Relaxed structures from a DFT study of the reaction SiH2Cl2(g) → SiHCl2* + H* (dissociative adsorption; SiHCl2 goes to the Ge atom and H to the Si atom) at two neighbouring rebonded atoms at a step's foot (bare Si and bare Ge) on otherwise H-covered Si(001)-2×1 with rebonded SB steps

They can include metastable forms and reference structures, such as a clean host or a free molecule. Learned potentials proposed many of the starting structures, and made any amorphous part.

A slab (Cl2GeH92Si204), relaxed in r2SCAN+rVV10 with the first 128 atoms held:
299
Lattice="15.3748 0 0 0 30.7495 0 0 0 25" pbc="T T F"
H 1.922 0.789 6
H 5.766 0.789 6
H 9.609 0.789 6
H 13.453 0.789 6
H 1.922 3.055 6
H 5.766 3.055 6
H 9.609 3.055 6
H 13.453 3.055 6
H 1.922 4.633 6
H 5.766 4.633 6
H 9.609 4.633 6
H 13.453 4.633 6
H 1.922 6.899 6
H 5.766 6.899 6
H 9.609 6.899 6
H 13.453 6.899 6
H 1.922 8.476 6
H 5.766 8.476 6
H 9.609 8.476 6
H 13.453 8.476 6
H 1.922 10.742 6
H 5.766 10.742 6
H 9.609 10.742 6
H 13.453 10.742 6
H 1.922 12.32 6
H 5.766 12.32 6
H 9.609 12.32 6
H 13.453 12.32 6
H 1.922 14.586 6
H 5.766 14.586 6
H 9.609 14.586 6
H 13.453 14.586 6
H 1.922 16.164 6
H 5.766 16.164 6
H 9.609 16.164 6
H 13.453 16.164 6
H 1.922 18.43 6
H 5.766 18.43 6
H 9.609 18.43 6
H 13.453 18.43 6
H 1.922 20.007 6
H 5.766 20.007 6
H 9.609 20.007 6
H 13.453 20.007 6
H 1.922 22.273 6
H 5.766 22.273 6
H 9.609 22.273 6
H 13.453 22.273 6
H 1.922 23.851 6
H 5.766 23.851 6
H 9.609 23.851 6
H 13.453 23.851 6
H 1.922 26.117 6
H 5.766 26.117 6
H 9.609 26.117 6
H 13.453 26.117 6
H 1.922 27.695 6
H 5.766 27.695 6
H 9.609 27.695 6
H 13.453 27.695 6
H 1.922 29.961 6
H 5.766 29.961 6
H 9.609 29.961 6
H 13.453 29.961 6
Si 1.922 1.922 6.968
Si 5.766 1.922 6.968
Si 9.609 1.922 6.968
Si 13.453 1.922 6.968
Si 1.922 5.766 6.968
Si 5.766 5.766 6.968
Si 9.609 5.766 6.968
Si 13.453 5.766 6.968
Si 1.922 9.609 6.968
Si 5.766 9.609 6.968
Si 9.609 9.609 6.968
Si 13.453 9.609 6.968
Si 1.922 13.453 6.968
Si 5.766 13.453 6.968
Si 9.609 13.453 6.968
Si 13.453 13.453 6.968
Si 1.922 17.297 6.968
Si 5.766 17.297 6.968
Si 9.609 17.297 6.968
Si 13.453 17.297 6.968
Si 1.922 21.14 6.968
Si 5.766 21.14 6.968
Si 9.609 21.14 6.968
Si 13.453 21.14 6.968
Si 1.922 24.984 6.968
Si 5.766 24.984 6.968
Si 9.609 24.984 6.968
Si 13.453 24.984 6.968
Si 1.922 28.828 6.968
Si 5.766 28.828 6.968
Si 9.609 28.828 6.968
Si 13.453 28.828 6.968
Si 0 1.922 8.327
Si 3.844 1.922 8.327
Si 7.687 1.922 8.327
Si 11.531 1.922 8.327
Si 0 5.766 8.327
Si 3.844 5.766 8.327
Si 7.687 5.766 8.327
Si 11.531 5.766 8.327
Si 0 9.609 8.327
Si 3.844 9.609 8.327
Si 7.687 9.609 8.327
Si 11.531 9.609 8.327
Si 0 13.453 8.327
Si 3.844 13.453 8.327
Si 7.687 13.453 8.327
Si 11.531 13.453 8.327
Si 0 17.297 8.327
Si 3.844 17.297 8.327
Si 7.687 17.297 8.327
Si 11.531 17.297 8.327
Si 0 21.14 8.327
Si 3.844 21.14 8.327
Si 7.687 21.14 8.327
Si 11.531 21.14 8.327
Si 0 24.984 8.327
Si 3.844 24.984 8.327
Si 7.687 24.984 8.327
Si 11.531 24.984 8.327
Si 0 28.828 8.327
Si 3.844 28.828 8.327
Si 7.687 28.828 8.327
Si 11.531 28.828 8.327
Si 0.002 3.843 9.629
Si 3.844 3.843 9.63
Si 7.688 3.844 9.63
Si 11.531 3.843 9.63
Si 3.863 11.528 9.612
Si 7.674 11.525 9.625
Si 11.548 11.525 9.622
Si 15.356 11.526 9.616
Si 3.863 26.911 9.615
Si 7.667 26.911 9.615
Si 11.551 26.911 9.616
Si 15.355 26.911 9.616
Si 3.867 15.381 9.667
Si 7.661 15.381 9.669
Si 11.557 15.381 9.669
Si 15.351 15.381 9.668
Si 3.876 19.219 9.71
Si 7.653 19.219 9.71
Si 11.564 19.219 9.711
Si 15.341 19.219 9.711
Si 3.868 23.057 9.668
Si 7.662 23.057 9.668
Si 11.556 23.057 9.669
Si 15.35 23.057 9.669
Si 0.003 7.715 9.789
Si 3.845 7.716 9.791
Si 7.682 7.715 9.79
Si 11.533 7.717 9.794
Si 3.846 30.719 9.794
Si 7.685 30.719 9.795
Si 11.533 30.719 9.795
Si 15.373 30.719 9.794
Si 1.923 3.843 10.944
Si 5.766 3.842 10.944
Si 9.609 3.841 10.945
Si 13.454 3.84 10.942
Si 1.924 11.497 10.867
Si 9.614 11.497 10.896
Si 1.922 26.94 10.869
Si 9.609 26.941 10.868
Si 5.766 11.579 10.957
Si 13.449 11.581 10.96
Si 1.922 15.381 10.953
Si 9.61 15.388 10.953
Si 1.921 19.218 11.006
Si 9.608 19.222 11.005
Si 1.921 23.056 10.953
Si 9.609 23.058 10.952
Si 5.765 26.858 10.957
Si 13.453 26.857 10.958
Si 5.763 15.43 11.072
Si 13.454 15.43 11.073
Si 5.765 23.01 11.072
Si 13.453 23.01 11.073
Si 9.604 7.746 11.228
Si 1.924 7.756 11.233
Si 5.764 7.773 11.24
Si 13.46 7.77 11.235
Si 5.764 19.22 11.173
Si 13.453 19.22 11.174
Si 1.922 30.679 11.234
Si 5.765 30.659 11.245
Si 9.609 30.679 11.234
Si 13.453 30.658 11.245
Si 1.923 13.392 12.16
Si 9.615 13.408 12.17
Si 1.921 25.043 12.161
Si 9.609 25.045 12.161
Si 5.76 13.472 12.335
Si 13.459 13.474 12.342
Si 1.921 17.269 12.304
Si 9.607 17.276 12.304
Si 1.921 21.168 12.304
Si 9.608 21.171 12.303
Si 5.765 24.967 12.338
Si 13.452 24.967 12.338
Si 1.923 2.009 12.429
Si 5.766 2.002 12.427
Si 9.608 2.008 12.43
Si 13.454 2.001 12.426
Si 1.923 5.677 12.429
Si 5.766 5.682 12.425
Si 9.606 5.673 12.431
Si 13.458 5.681 12.421
Si 1.929 9.847 12.521
Si 9.582 9.814 12.533
Si 5.752 9.868 12.55
Si 13.483 9.859 12.539
Si 1.922 28.588 12.525
Si 9.609 28.589 12.525
Si 5.763 17.275 12.555
Si 13.453 17.275 12.557
Si 5.764 21.166 12.555
Si 13.452 21.166 12.556
Si 5.765 28.558 12.559
Si 13.453 28.558 12.559
Si -0.001 2.637 13.642
Si 3.846 2.637 13.642
Si 7.685 2.637 13.644
Si 11.534 2.635 13.641
Si 0 5.048 13.641
Si 3.846 5.048 13.642
Si 7.683 5.048 13.646
Si 11.538 5.045 13.632
Si 0.067 13.129 13.568
Si 3.781 13.131 13.568
Si 7.747 13.153 13.559
Si 11.473 13.196 13.574
Si 0.062 25.303 13.567
Si 3.781 25.303 13.567
Si 7.749 25.305 13.566
Si 11.468 25.306 13.567
Si 0.036 10.629 13.728
Si 3.82 10.632 13.735
Si 7.692 10.652 13.675
Si 0.024 27.802 13.736
Si 3.82 27.802 13.736
Si 7.711 27.803 13.736
Si 11.507 27.804 13.736
Ge 11.517 10.624 13.77
Si 0.115 17.18 13.805
Si 3.727 17.181 13.804
Si 7.8 17.188 13.804
Si 11.413 17.201 13.804
Si 0.115 21.256 13.804
Si 3.727 21.256 13.804
Si 7.801 21.261 13.802
Si 11.414 21.265 13.803
H 9.658 7.798 14.846
Si 0.713 15.065 14.901
Si 3.133 15.066 14.901
Si 8.393 15.079 14.908
Si 10.814 15.105 14.912
Si 0.711 23.37 14.901
Si 3.132 23.37 14.9
Si 8.398 23.373 14.901
Si 10.818 23.376 14.9
H -0.001 2.111 15.04
H 3.845 2.111 15.04
H 7.686 2.11 15.041
H 11.534 2.117 15.041
H 3.846 5.575 15.04
H 7.68 5.577 15.042
H 11.55 5.569 15.032
H 15.371 5.576 15.038
Si 0.714 19.218 14.981
Si 3.129 19.219 14.981
Si 8.399 19.226 14.981
Si 10.814 19.233 14.982
H 0.042 10.133 15.136
H 3.804 10.14 15.144
H 0.039 28.293 15.146
H 3.804 28.293 15.146
H 7.727 28.295 15.146
H 11.491 28.295 15.145
H 11.711 8.205 16.141
Si 10.244 8.08 16.171
H 0.228 15.065 16.314
H 3.618 15.067 16.314
H 7.903 15.079 16.319
H 11.305 15.099 16.323
H 0.227 23.37 16.314
H 3.616 23.369 16.314
H 7.913 23.372 16.313
H 11.304 23.373 16.313
H 0.221 19.219 16.391
H 3.622 19.219 16.39
H 7.905 19.226 16.39
H 11.309 19.229 16.391
Cl 9.452 9.828 16.877
Cl 9.733 6.557 17.433

A slab (Cl2GeH92Si204), relaxed in r2SCAN+rVV10 with the first 128 atoms held:
299
Lattice="15.3748 0 0 0 30.7495 0 0 0 25" pbc="T T F"
H 1.922 0.789 6
H 5.766 0.789 6
H 9.609 0.789 6
H 13.453 0.789 6
H 1.922 3.055 6
H 5.766 3.055 6
H 9.609 3.055 6
H 13.453 3.055 6
H 1.922 4.633 6
H 5.766 4.633 6
H 9.609 4.633 6
H 13.453 4.633 6
H 1.922 6.899 6
H 5.766 6.899 6
H 9.609 6.899 6
H 13.453 6.899 6
H 1.922 8.476 6
H 5.766 8.476 6
H 9.609 8.476 6
H 13.453 8.476 6
H 1.922 10.742 6
H 5.766 10.742 6
H 9.609 10.742 6
H 13.453 10.742 6
H 1.922 12.32 6
H 5.766 12.32 6
H 9.609 12.32 6
H 13.453 12.32 6
H 1.922 14.586 6
H 5.766 14.586 6
H 9.609 14.586 6
H 13.453 14.586 6
H 1.922 16.164 6
H 5.766 16.164 6
H 9.609 16.164 6
H 13.453 16.164 6
H 1.922 18.43 6
H 5.766 18.43 6
H 9.609 18.43 6
H 13.453 18.43 6
H 1.922 20.007 6
H 5.766 20.007 6
H 9.609 20.007 6
H 13.453 20.007 6
H 1.922 22.273 6
H 5.766 22.273 6
H 9.609 22.273 6
H 13.453 22.273 6
H 1.922 23.851 6
H 5.766 23.851 6
H 9.609 23.851 6
H 13.453 23.851 6
H 1.922 26.117 6
H 5.766 26.117 6
H 9.609 26.117 6
H 13.453 26.117 6
H 1.922 27.695 6
H 5.766 27.695 6
H 9.609 27.695 6
H 13.453 27.695 6
H 1.922 29.961 6
H 5.766 29.961 6
H 9.609 29.961 6
H 13.453 29.961 6
Si 1.922 1.922 6.968
Si 5.766 1.922 6.968
Si 9.609 1.922 6.968
Si 13.453 1.922 6.968
Si 1.922 5.766 6.968
Si 5.766 5.766 6.968
Si 9.609 5.766 6.968
Si 13.453 5.766 6.968
Si 1.922 9.609 6.968
Si 5.766 9.609 6.968
Si 9.609 9.609 6.968
Si 13.453 9.609 6.968
Si 1.922 13.453 6.968
Si 5.766 13.453 6.968
Si 9.609 13.453 6.968
Si 13.453 13.453 6.968
Si 1.922 17.297 6.968
Si 5.766 17.297 6.968
Si 9.609 17.297 6.968
Si 13.453 17.297 6.968
Si 1.922 21.14 6.968
Si 5.766 21.14 6.968
Si 9.609 21.14 6.968
Si 13.453 21.14 6.968
Si 1.922 24.984 6.968
Si 5.766 24.984 6.968
Si 9.609 24.984 6.968
Si 13.453 24.984 6.968
Si 1.922 28.828 6.968
Si 5.766 28.828 6.968
Si 9.609 28.828 6.968
Si 13.453 28.828 6.968
Si 0 1.922 8.327
Si 3.844 1.922 8.327
Si 7.687 1.922 8.327
Si 11.531 1.922 8.327
Si 0 5.766 8.327
Si 3.844 5.766 8.327
Si 7.687 5.766 8.327
Si 11.531 5.766 8.327
Si 0 9.609 8.327
Si 3.844 9.609 8.327
Si 7.687 9.609 8.327
Si 11.531 9.609 8.327
Si 0 13.453 8.327
Si 3.844 13.453 8.327
Si 7.687 13.453 8.327
Si 11.531 13.453 8.327
Si 0 17.297 8.327
Si 3.844 17.297 8.327
Si 7.687 17.297 8.327
Si 11.531 17.297 8.327
Si 0 21.14 8.327
Si 3.844 21.14 8.327
Si 7.687 21.14 8.327
Si 11.531 21.14 8.327
Si 0 24.984 8.327
Si 3.844 24.984 8.327
Si 7.687 24.984 8.327
Si 11.531 24.984 8.327
Si 0 28.828 8.327
Si 3.844 28.828 8.327
Si 7.687 28.828 8.327
Si 11.531 28.828 8.327
Si -0.001 3.844 9.629
Si 3.842 3.844 9.63
Si 7.689 3.844 9.63
Si 11.532 3.844 9.629
Si 3.852 11.524 9.614
Si 7.689 11.528 9.618
Si 11.559 11.523 9.624
Si 15.339 11.528 9.62
Si 3.863 26.911 9.616
Si 7.668 26.911 9.616
Si 11.551 26.911 9.615
Si 15.355 26.911 9.615
Si 3.863 15.382 9.668
Si 7.666 15.381 9.668
Si 11.561 15.382 9.67
Si 15.345 15.38 9.669
Si 3.875 19.219 9.711
Si 7.655 19.219 9.711
Si 11.565 19.219 9.71
Si 15.341 19.219 9.71
Si 3.868 23.057 9.669
Si 7.662 23.057 9.668
Si 11.556 23.057 9.668
Si 15.35 23.057 9.668
Si 3.836 7.714 9.787
Si 7.693 7.715 9.786
Si 11.544 7.715 9.793
Si 15.368 7.717 9.794
Si 3.845 30.719 9.795
Si 7.686 30.719 9.795
Si 11.533 30.719 9.794
Si 15.372 30.719 9.794
Si 1.92 3.843 10.944
Si 5.765 3.84 10.942
Si 9.611 3.843 10.944
Si 13.453 3.846 10.946
Si 1.912 11.496 10.869
Si 9.618 11.5 10.901
Si 5.774 11.596 10.942
Si 1.921 26.94 10.869
Si 9.609 26.941 10.868
Si 13.446 11.566 10.984
Si 1.917 15.38 10.953
Si 9.613 15.386 10.952
Si 1.92 19.218 11.006
Si 9.61 19.222 11.004
Si 1.921 23.056 10.953
Si 9.609 23.059 10.951
Si 5.765 26.858 10.957
Si 13.453 26.858 10.958
Si 5.764 15.442 11.064
Si 13.453 15.416 11.081
Si 5.765 23.011 11.072
Si 13.453 23.01 11.072
Si 1.919 7.757 11.232
Si 5.764 7.752 11.217
Si 9.612 7.753 11.221
Si 5.765 19.222 11.173
Si 13.453 19.218 11.174
Si 1.921 30.679 11.234
Si 5.765 30.659 11.245
Si 9.61 30.68 11.234
Si 13.453 30.661 11.245
Si 13.459 7.799 11.254
Si 1.908 13.393 12.16
Si 9.66 13.411 12.177
Si 1.921 25.043 12.161
Si 9.609 25.045 12.161
Si 5.752 13.486 12.328
Si 1.918 17.269 12.304
Si 9.614 17.275 12.303
Si 1.921 21.168 12.304
Si 9.609 21.172 12.303
Si 5.765 24.968 12.338
Si 13.453 24.968 12.337
Si 1.92 2.01 12.429
Si 5.765 2.003 12.427
Si 9.611 2.011 12.429
Si 13.453 2.005 12.426
Si 1.919 5.678 12.427
Si 5.764 5.678 12.427
Si 9.613 5.68 12.425
Si 13.454 5.694 12.419
Si 13.426 13.463 12.356
Si 1.915 9.847 12.525
Si 5.727 9.846 12.523
Si 9.762 9.807 12.547
Si 1.921 28.588 12.525
Si 9.609 28.59 12.525
Si 13.394 9.878 12.587
Si 5.763 17.278 12.558
Si 13.451 17.271 12.553
Si 5.765 21.168 12.556
Si 13.452 21.166 12.554
Si 5.765 28.558 12.559
Si 13.453 28.559 12.559
Si 7.762 10.722 13.357
Si 7.757 13.209 13.53
Si 3.844 2.637 13.641
Si 7.687 2.64 13.64
Si 11.534 2.643 13.642
Si 15.372 2.641 13.642
Si 3.841 5.048 13.64
Si 7.69 5.051 13.637
Si 11.537 5.056 13.639
Si 15.369 5.052 13.639
Si 0.049 13.12 13.566
Si 3.774 13.145 13.562
Si 11.472 13.113 13.633
Si 0.062 25.303 13.567
Si 3.781 25.304 13.567
Si 7.749 25.306 13.566
Si 11.469 25.307 13.566
Si 0.002 10.613 13.725
Si 3.814 10.652 13.727
Si 0.023 27.802 13.736
Si 3.819 27.802 13.736
Si 7.711 27.804 13.736
Si 11.507 27.804 13.736
Si 0.112 17.178 13.804
Si 3.725 17.184 13.803
Si 7.804 17.195 13.801
Si 11.417 17.198 13.808
Si 0.114 21.256 13.803
Si 3.727 21.257 13.804
Si 7.803 21.263 13.802
Si 11.415 21.266 13.803
Ge 11.537 10.491 14.163
Si 0.703 15.059 14.896
Si 3.124 15.073 14.902
Si 8.425 15.101 14.916
Si 10.844 15.085 14.895
Si 0.71 23.37 14.9
Si 3.131 23.37 14.901
Si 8.399 23.374 14.901
Si 10.82 23.376 14.9
H -0.001 2.115 15.039
H 3.845 2.114 15.04
H 7.686 2.119 15.04
H 11.532 2.118 15.04
H -0.001 5.577 15.037
H 3.846 5.577 15.038
H 7.684 5.577 15.036
H 11.531 5.582 15.037
Si 0.712 19.217 14.979
Si 3.127 19.22 14.981
Si 8.405 19.23 14.982
Si 10.819 19.233 14.979
H 0.048 10.136 15.14
H 3.844 10.147 15.133
H 7.741 10.123 15.142
H 0.039 28.294 15.146
H 3.804 28.294 15.146
H 7.727 28.295 15.146
H 11.491 28.296 15.145
H 0.228 15.067 16.312
H 3.615 15.066 16.313
H 7.907 15.069 16.317
H 11.3 15.11 16.319
H 0.227 23.37 16.314
H 3.615 23.37 16.314
H 7.914 23.373 16.314
H 11.304 23.374 16.313
H 0.221 19.219 16.39
H 3.621 19.219 16.39
H 7.907 19.226 16.39
H 11.31 19.233 16.39
Cl 9.286 8.24 16.643
Si 8.191 9.936 16.593
Cl 9.22 11.602 17.096
H 6.991 9.804 17.434

A slab (Cl2GeH92Si204), relaxed in r2SCAN+rVV10 with the first 128 atoms held:
299
Lattice="15.3748 0 0 0 30.7495 0 0 0 25" pbc="T T F"
H 1.922 0.789 6
H 5.766 0.789 6
H 9.609 0.789 6
H 13.453 0.789 6
H 1.922 3.055 6
H 5.766 3.055 6
H 9.609 3.055 6
H 13.453 3.055 6
H 1.922 4.633 6
H 5.766 4.633 6
H 9.609 4.633 6
H 13.453 4.633 6
H 1.922 6.899 6
H 5.766 6.899 6
H 9.609 6.899 6
H 13.453 6.899 6
H 1.922 8.476 6
H 5.766 8.476 6
H 9.609 8.476 6
H 13.453 8.476 6
H 1.922 10.742 6
H 5.766 10.742 6
H 9.609 10.742 6
H 13.453 10.742 6
H 1.922 12.32 6
H 5.766 12.32 6
H 9.609 12.32 6
H 13.453 12.32 6
H 1.922 14.586 6
H 5.766 14.586 6
H 9.609 14.586 6
H 13.453 14.586 6
H 1.922 16.164 6
H 5.766 16.164 6
H 9.609 16.164 6
H 13.453 16.164 6
H 1.922 18.43 6
H 5.766 18.43 6
H 9.609 18.43 6
H 13.453 18.43 6
H 1.922 20.007 6
H 5.766 20.007 6
H 9.609 20.007 6
H 13.453 20.007 6
H 1.922 22.273 6
H 5.766 22.273 6
H 9.609 22.273 6
H 13.453 22.273 6
H 1.922 23.851 6
H 5.766 23.851 6
H 9.609 23.851 6
H 13.453 23.851 6
H 1.922 26.117 6
H 5.766 26.117 6
H 9.609 26.117 6
H 13.453 26.117 6
H 1.922 27.695 6
H 5.766 27.695 6
H 9.609 27.695 6
H 13.453 27.695 6
H 1.922 29.961 6
H 5.766 29.961 6
H 9.609 29.961 6
H 13.453 29.961 6
Si 1.922 1.922 6.968
Si 5.766 1.922 6.968
Si 9.609 1.922 6.968
Si 13.453 1.922 6.968
Si 1.922 5.766 6.968
Si 5.766 5.766 6.968
Si 9.609 5.766 6.968
Si 13.453 5.766 6.968
Si 1.922 9.609 6.968
Si 5.766 9.609 6.968
Si 9.609 9.609 6.968
Si 13.453 9.609 6.968
Si 1.922 13.453 6.968
Si 5.766 13.453 6.968
Si 9.609 13.453 6.968
Si 13.453 13.453 6.968
Si 1.922 17.297 6.968
Si 5.766 17.297 6.968
Si 9.609 17.297 6.968
Si 13.453 17.297 6.968
Si 1.922 21.14 6.968
Si 5.766 21.14 6.968
Si 9.609 21.14 6.968
Si 13.453 21.14 6.968
Si 1.922 24.984 6.968
Si 5.766 24.984 6.968
Si 9.609 24.984 6.968
Si 13.453 24.984 6.968
Si 1.922 28.828 6.968
Si 5.766 28.828 6.968
Si 9.609 28.828 6.968
Si 13.453 28.828 6.968
Si 0 1.922 8.327
Si 3.844 1.922 8.327
Si 7.687 1.922 8.327
Si 11.531 1.922 8.327
Si 0 5.766 8.327
Si 3.844 5.766 8.327
Si 7.687 5.766 8.327
Si 11.531 5.766 8.327
Si 0 9.609 8.327
Si 3.844 9.609 8.327
Si 7.687 9.609 8.327
Si 11.531 9.609 8.327
Si 0 13.453 8.327
Si 3.844 13.453 8.327
Si 7.687 13.453 8.327
Si 11.531 13.453 8.327
Si 0 17.297 8.327
Si 3.844 17.297 8.327
Si 7.687 17.297 8.327
Si 11.531 17.297 8.327
Si 0 21.14 8.327
Si 3.844 21.14 8.327
Si 7.687 21.14 8.327
Si 11.531 21.14 8.327
Si 0 24.984 8.327
Si 3.844 24.984 8.327
Si 7.687 24.984 8.327
Si 11.531 24.984 8.327
Si 0 28.828 8.327
Si 3.844 28.828 8.327
Si 7.687 28.828 8.327
Si 11.531 28.828 8.327
Si -0.001 3.844 9.629
Si 3.842 3.844 9.63
Si 7.689 3.844 9.63
Si 11.533 3.843 9.629
Si 3.852 11.525 9.615
Si 7.688 11.528 9.618
Si 11.559 11.525 9.622
Si 15.337 11.527 9.623
Si 3.863 26.911 9.616
Si 7.668 26.911 9.616
Si 11.551 26.911 9.615
Si 15.355 26.911 9.615
Si 3.863 15.381 9.668
Si 7.666 15.38 9.668
Si 11.56 15.381 9.67
Si 15.345 15.38 9.669
Si 3.875 19.219 9.711
Si 7.654 19.219 9.71
Si 11.565 19.219 9.709
Si 15.341 19.219 9.71
Si 3.868 23.057 9.669
Si 7.662 23.057 9.668
Si 11.556 23.057 9.668
Si 15.35 23.057 9.668
Si 3.836 7.715 9.788
Si 7.693 7.715 9.787
Si 11.544 7.715 9.793
Si 15.366 7.717 9.795
Si 3.845 30.719 9.795
Si 7.686 30.719 9.795
Si 11.533 30.719 9.794
Si 15.372 30.719 9.794
Si 1.921 3.843 10.944
Si 5.766 3.84 10.942
Si 9.611 3.843 10.943
Si 13.453 3.846 10.945
Si 1.912 11.495 10.869
Si 9.621 11.495 10.894
Si 5.773 11.591 10.942
Si 1.921 26.94 10.869
Si 9.609 26.941 10.868
Si 13.444 11.562 10.987
Si 1.917 15.379 10.953
Si 9.611 15.381 10.954
Si 1.92 19.218 11.006
Si 9.61 19.223 11.003
Si 1.921 23.056 10.953
Si 9.609 23.059 10.951
Si 5.765 26.858 10.957
Si 13.453 26.858 10.958
Si 5.765 15.439 11.065
Si 13.452 15.414 11.082
Si 5.765 23.011 11.072
Si 13.453 23.01 11.072
Si 1.919 7.757 11.233
Si 5.765 7.753 11.219
Si 9.613 7.755 11.222
Si 5.765 19.222 11.172
Si 13.454 19.218 11.173
Si 1.921 30.68 11.234
Si 5.766 30.66 11.245
Si 9.61 30.681 11.234
Si 13.453 30.661 11.245
Si 13.458 7.8 11.257
Si 1.907 13.392 12.161
Si 9.66 13.401 12.176
Si 1.921 25.043 12.161
Si 9.609 25.045 12.16
Si 5.746 13.481 12.328
Si 1.918 17.268 12.303
Si 9.614 17.275 12.3
Si 1.921 21.168 12.304
Si 9.61 21.172 12.302
Si 5.765 24.968 12.338
Si 13.453 24.968 12.337
Si 1.921 2.01 12.429
Si 5.766 2.003 12.428
Si 9.611 2.011 12.429
Si 13.453 2.005 12.426
Si 1.919 5.678 12.428
Si 5.764 5.678 12.427
Si 9.614 5.68 12.423
Si 13.454 5.693 12.418
Si 13.426 13.461 12.357
Si 1.913 9.847 12.526
Si 5.725 9.85 12.525
Si 9.765 9.816 12.541
Si 1.921 28.588 12.525
Si 9.609 28.59 12.524
Si 13.386 9.878 12.597
Si 5.761 17.278 12.556
Si 13.452 17.271 12.552
Si 5.764 21.167 12.556
Si 13.453 21.166 12.554
Si 5.765 28.558 12.559
Si 13.453 28.559 12.559
Si 7.76 10.692 13.398
Si 7.753 13.202 13.526
Si 3.844 2.637 13.642
Si 7.687 2.64 13.641
Si 11.534 2.643 13.642
Si 15.372 2.64 13.642
Si 3.842 5.048 13.641
Si 7.691 5.052 13.637
Si 11.537 5.054 13.638
Si 15.369 5.051 13.639
Si 0.048 13.119 13.568
Si 3.771 13.142 13.565
Si 11.472 13.102 13.633
Si 0.062 25.304 13.567
Si 3.781 25.304 13.567
Si 7.749 25.306 13.566
Si 11.469 25.308 13.566
Si 0 10.612 13.727
Si 3.812 10.648 13.733
Si 0.023 27.802 13.736
Si 3.819 27.803 13.736
Si 7.711 27.804 13.736
Si 11.507 27.805 13.735
Si 0.112 17.178 13.804
Si 3.724 17.183 13.804
Si 7.803 17.203 13.795
Si 11.417 17.2 13.805
Si 0.114 21.256 13.804
Si 3.727 21.257 13.804
Si 7.803 21.264 13.801
Si 11.416 21.266 13.802
Ge 11.528 10.479 14.185
Si 0.702 15.058 14.896
Si 3.124 15.072 14.902
Si 8.428 15.108 14.897
Si 10.847 15.084 14.884
Si 0.71 23.37 14.9
Si 3.131 23.371 14.901
Si 8.399 23.376 14.901
Si 10.82 23.377 14.9
H -0.001 2.114 15.039
H 3.845 2.113 15.04
H 7.687 2.119 15.041
H 11.532 2.116 15.039
H 3.846 5.576 15.038
H 7.688 5.582 15.034
H 11.531 5.581 15.036
H 15.373 5.577 15.037
Si 0.712 19.217 14.979
Si 3.126 19.22 14.981
Si 8.406 19.233 14.982
Si 10.82 19.234 14.979
H 0.051 10.138 15.143
H 3.839 10.144 15.139
H 0.039 28.294 15.146
H 3.804 28.294 15.146
H 7.727 28.295 15.146
H 11.491 28.296 15.145
Cl 7.743 9.802 15.798
H 9.489 12.095 16.082
H 0.228 15.068 16.313
H 3.615 15.066 16.314
H 7.915 15.057 16.302
H 11.289 15.11 16.314
H 0.227 23.369 16.314
H 3.615 23.369 16.314
H 7.914 23.373 16.313
H 11.304 23.374 16.313
H 0.22 19.219 16.39
H 3.621 19.219 16.39
H 7.906 19.225 16.39
H 11.312 19.231 16.39
Si 8.315 11.569 16.797
H 7.119 12.423 16.791
Cl 8.798 11.028 18.689
